Relaxed structures: ZrNi2Ge3

In ZrNi2Ge3, one Ge atom in 12 (7-fold site) was replaced by Si or Sn. All runs used one cell of 24 atoms, in which the atoms and the lattice relaxed.

ZrNi2Ge3 (I4/mmm), relaxed in r2SCAN+rVV10:
{"group": "I4/mmm", "cell": {"a": 3.902, "c": 23.863}, "sites": [["Ge", "4e", 0, 0, 0.3044], ["Ge", "8g", 0, 0.5, 0.0518], ["Ni", "4d", 0, 0.5, 0.25], ["Ni", "4e", 0, 0, 0.3992], ["Zr", "4e", 0, 0, 0.1535]]}

ZrNi2Ge3 (I4/mmm), relaxed in HSE06:
{"group": "I4/mmm", "cell": {"a": 3.916, "c": 23.806}, "sites": [["Ge", "4e", 0, 0, 0.3038], ["Ge", "8g", 0, 0.5, 0.0521], ["Ni", "4d", 0, 0.5, 0.25], ["Ni", "4e", 0, 0, 0.3992], ["Zr", "4e", 0, 0, 0.1551]]}

Si substituting for Ge (7-fold site) in ZrNi2Ge3 (I4/mmm), 1 in 12, relaxed in r2SCAN:
24
Lattice="3.8928 3.9135 0 3.8927 -3.9134 0 -1.9464 -1.9568 -11.943" pbc="T T T"
Ge 1.946 -3.913 -10.702
Ge 0 -1.957 -10.717
Ge 3.893 -1.957 -10.717
Si 1.946 0 -10.654
Ni 0.035 0 -9.558
Ni 3.857 0 -9.558
Zr 1.946 -1.951 -8.31
Zr 1.947 1.951 -8.31
Ge 3.891 -3.913 -7.284
Ge 3.894 -0.001 -7.284
Ni 0 -1.957 -5.986
Ni 3.893 -1.957 -5.982
Ni 1.946 0 -5.97
Ni 5.839 0 -5.969
Ge 1.945 -1.956 -4.668
Ge 1.947 1.956 -4.668
Zr 0.001 -0.003 -3.654
Zr 3.892 0.003 -3.654
Ni 1.927 -1.957 -2.399
Ni 1.966 1.957 -2.399
Ge 3.893 -1.957 -1.239
Ge 1.946 0 -1.239
Ge 5.839 0 -1.239
Ge 3.893 1.957 -1.155

Si substituting for Ge (7-fold site) in ZrNi2Ge3 (I4/mmm), 1 in 12, relaxed in PBEsol:
24
Lattice="3.8699 3.8905 0 3.8697 -3.8903 0 -1.9349 -1.9453 -11.9252" pbc="T T T"
Ge 1.935 -3.89 -10.69
Ge 0 -1.945 -10.702
Ge 3.87 -1.945 -10.702
Si 1.935 0 -10.632
Ni 0.031 0 -9.531
Ni 3.839 0 -9.531
Zr 1.935 -1.941 -8.307
Zr 1.935 1.941 -8.307
Ge 3.868 -3.889 -7.271
Ge 3.871 -0.001 -7.271
Ni 1.935 -3.89 -5.961
Ni 0 -1.945 -5.977
Ni 3.87 -1.945 -5.973
Ni 1.935 0 -5.962
Ge 1.934 -1.945 -4.664
Ge 1.936 1.945 -4.664
Zr 0 -0.002 -3.637
Zr 3.869 0.002 -3.637
Ni 1.913 -1.945 -2.408
Ni 1.957 1.945 -2.408
Ge 3.87 -1.945 -1.241
Ge 1.935 0 -1.239
Ge 5.805 0 -1.239
Ge 3.87 1.945 -1.148

Si substituting for Ge (7-fold site) in ZrNi2Ge3 (I4/mmm), 1 in 12, relaxed in HSE06:
24
Lattice="3.8904 3.912 0 3.8908 -3.9123 0 -1.9452 -1.956 -11.8954" pbc="T T T"
Ge 1.945 -3.912 -10.654
Ge 0 -1.956 -10.67
Ge 3.891 -1.956 -10.67
Si 1.945 0 -10.605
Ni 0.038 0 -9.519
Ni 3.852 0 -9.519
Zr 1.945 -1.952 -8.24
Zr 1.945 1.952 -8.24
Ge 3.89 -3.912 -7.243
Ge 3.891 -0.001 -7.243
Ni 0 -1.956 -5.963
Ni 3.891 -1.956 -5.96
Ni 1.945 -3.912 -5.946
Ni 1.945 0 -5.945
Ge 1.945 -1.956 -4.663
Ge 1.946 1.956 -4.663
Zr 0.001 -0.002 -3.673
Zr 3.89 0.002 -3.673
Ni 1.925 -1.956 -2.391
Ni 1.965 1.956 -2.391
Ge 3.891 -1.956 -1.238
Ge 1.945 0 -1.24
Ge 5.836 0 -1.24
Ge 3.891 1.956 -1.153

Sn substituting for Ge (7-fold site) in ZrNi2Ge3 (I4/mmm), 1 in 12, relaxed in r2SCAN:
24
Lattice="3.9778 3.9315 0 3.9781 -3.9318 0 -1.9889 -1.9657 -11.9964" pbc="T T T"
Ge 1.989 -3.932 -10.757
Sn 1.989 0 -10.828
Ge 0 -1.966 -10.716
Ge 3.978 -1.966 -10.716
Ni 3.892 -3.932 -9.528
Ni 4.064 0 -9.528
Zr 1.99 -1.982 -8.215
Zr 5.966 -1.95 -8.215
Ge 0.002 -0.003 -7.266
Ge 3.976 0.003 -7.266
Ni 3.978 -1.966 -5.983
Ni 1.989 0 -6.004
Ni 5.967 0 -5.994
Ni 3.978 1.966 -5.967
Ge 1.995 -1.964 -4.708
Ge 5.961 -1.968 -4.708
Zr 3.976 -3.928 -3.738
Zr 3.98 -0.004 -3.738
Ni 2.033 -1.966 -2.438
Ni 5.923 -1.966 -2.438
Ge 3.978 1.966 -1.432
Ge 3.978 -1.966 -1.254
Ge 1.989 0 -1.259
Ge 5.967 0 -1.259

Sn substituting for Ge (7-fold site) in ZrNi2Ge3 (I4/mmm), 1 in 12, relaxed in PBEsol:
24
Lattice="3.953 3.9067 0 3.9533 -3.907 0 -1.9765 -1.9533 -11.9801" pbc="T T T"
Sn 1.977 0 -10.826
Ge 1.977 -3.907 -10.737
Ge 0 -1.953 -10.698
Ge 3.953 -1.954 -10.698
Ni 3.877 -3.907 -9.501
Ni 4.03 0 -9.501
Zr 1.977 -1.965 -8.226
Zr 5.929 -1.942 -8.226
Ge 0.002 -0.003 -7.253
Ge 3.951 0.003 -7.253
Ni 3.953 -1.954 -5.973
Ni 1.977 0 -5.995
Ni 5.93 0 -5.987
Ni 3.953 1.953 -5.959
Ge 1.981 -1.952 -4.704
Ge 5.925 -1.955 -4.704
Zr 3.952 -3.903 -3.714
Zr 3.954 -0.004 -3.714
Ni 2.024 -1.953 -2.449
Ni 5.883 -1.954 -2.449
Ge 3.953 1.953 -1.439
Ge 1.977 0 -1.254
Ge 5.93 0 -1.254
Ge 3.953 -1.954 -1.247

Sn substituting for Ge (7-fold site) in ZrNi2Ge3 (I4/mmm), 1 in 12, relaxed in r2SCAN+rVV10:
24
Lattice="3.9616 3.9154 0 3.9619 -3.9157 0 -1.9808 -1.9577 -11.9746" pbc="T T T"
Sn 1.981 0 -10.812
Ge 1.981 -3.916 -10.739
Ge 0 -1.958 -10.7
Ge 3.962 -1.958 -10.699
Ni 3.878 -3.916 -9.509
Ni 4.046 0 -9.509
Zr 1.982 -1.972 -8.21
Zr 5.942 -1.943 -8.21
Ge 0.003 -0.003 -7.254
Ge 3.959 0.003 -7.254
Ni 3.962 -1.958 -5.971
Ni 1.981 0 -5.992
Ni 5.943 0 -5.984
Ni 3.962 1.958 -5.957
Ge 1.986 -1.956 -4.698
Ge 5.938 -1.96 -4.698
Zr 3.96 -3.912 -3.723
Zr 3.963 -0.004 -3.723
Ni 2.025 -1.958 -2.436
Ni 5.898 -1.958 -2.436
Ge 3.962 1.958 -1.427
Ge 1.981 0 -1.254
Ge 5.943 0 -1.254
Ge 3.962 -1.958 -1.248

Sn substituting for Ge (7-fold site) in ZrNi2Ge3 (I4/mmm), 1 in 12, relaxed in HSE06:
24
Lattice="3.9784 3.9336 0 3.9783 -3.9335 0 -1.9892 -1.9668 -11.9278" pbc="T T T"
Sn 1.989 0 -10.762
Ge 1.989 -3.934 -10.691
Ge 0 -1.967 -10.647
Ge 3.978 -1.967 -10.647
Ni 3.893 -3.933 -9.474
Ni 4.063 0 -9.474
Zr 1.99 -1.982 -8.143
Zr 5.967 -1.951 -8.143
Ge 0.003 -0.002 -7.209
Ge 3.975 0.002 -7.209
Ni 1.989 0 -5.97
Ni 5.968 0 -5.959
Ni 3.978 -1.967 -5.946
Ni 3.978 1.967 -5.934
Ge 1.994 -1.964 -4.697
Ge 5.963 -1.969 -4.697
Zr 3.977 -3.93 -3.746
Zr 3.98 -0.003 -3.746
Ni 2.034 -1.966 -2.424
Ni 5.923 -1.967 -2.424
Ge 3.978 1.967 -1.432
Ge 3.978 -1.967 -1.254
Ge 1.989 0 -1.253
Ge 5.968 0 -1.253
